Relaxed structures: Ni3Ga4 with Ag on 12 of 24 Ni sites and Zn on 16 of 32 Ga sites

The cell and atoms relaxed within their starting symmetry. The learned potential PET-MAD chose the sites of any additives.

The crystal (Ag12Ga16Ni12Zn16), relaxed in r2SCAN:
56
Lattice="10.2598 -0.1485 0.2568 -3.5598 9.6239 -0.2618 -3.1401 -4.8905 8.4941" pbc="T T T"
Ni -2.537 7.248 -0.125
Zn 5.201 6.903 0.011
Zn 3.474 4.687 0.104
Ga 0.12 -0.116 0.201
Ni 4.101 2.304 0.204
Ga 1.703 2.386 0.243
Ag 7.743 -0.144 0.261
Ga 5.108 3.708 1.943
Ga 3.214 1.04 2.048
Ag -2.511 3.545 2.02
Ga 6.606 5.832 2.006
Ag -0.934 5.927 2.019
Ga 1.699 5.887 2.039
Ni 5.887 8.108 2.029
Zn 1.731 -1.041 2.083
Ni 4.101 5.965 2.139
Ag 5.978 1.122 2.164
Ga 0.2 3.302 2.164
Ni 2.706 3.55 2.214
Zn -1.533 1.046 2.343
Ga 7.013 -1.347 2.594
Zn -0.029 0.05 3.986
Ni 0.877 4.722 3.985
Zn 1.686 2.361 4.131
Zn -3.231 2.344 4.231
Ga 3.392 4.697 4.225
Ni 2.524 6.942 4.201
Ag 0.945 -2.424 4.254
Ag 4.356 2.229 4.279
Ni -0.768 2.467 4.285
Zn 8.579 -2.498 4.407
Ga 5.564 -0.263 4.445
Ag 2.742 -0.152 4.392
Zn -1.712 4.725 4.379
Ga 0.066 6.962 4.356
Ga -1.806 1.02 6.03
Ga 0.046 3.763 6.134
Ga -4.93 3.553 6.185
Zn -3.085 5.797 6.227
Zn 1.579 5.834 6.184
Ag 0.926 1.093 6.282
Ag -2.358 -3.632 6.398
Ag -0.611 -1.344 6.419
Ni 4.553 -1.287 6.36
Zn 6.996 -1.243 6.447
Ni -2.426 3.328 6.351
Ni 5.987 1.103 6.472
Zn 2.037 -1.477 6.685
Ga 3.577 0.952 6.759
Ni -4.185 4.729 8.148
Zn 3.497 -2.488 8.349
Zn 1.885 -4.838 8.427
Ga -3.283 2.343 8.355
Ag -0.641 2.277 8.377
Zn 5.258 -0.178 8.461
Ag 6.161 -2.631 8.646
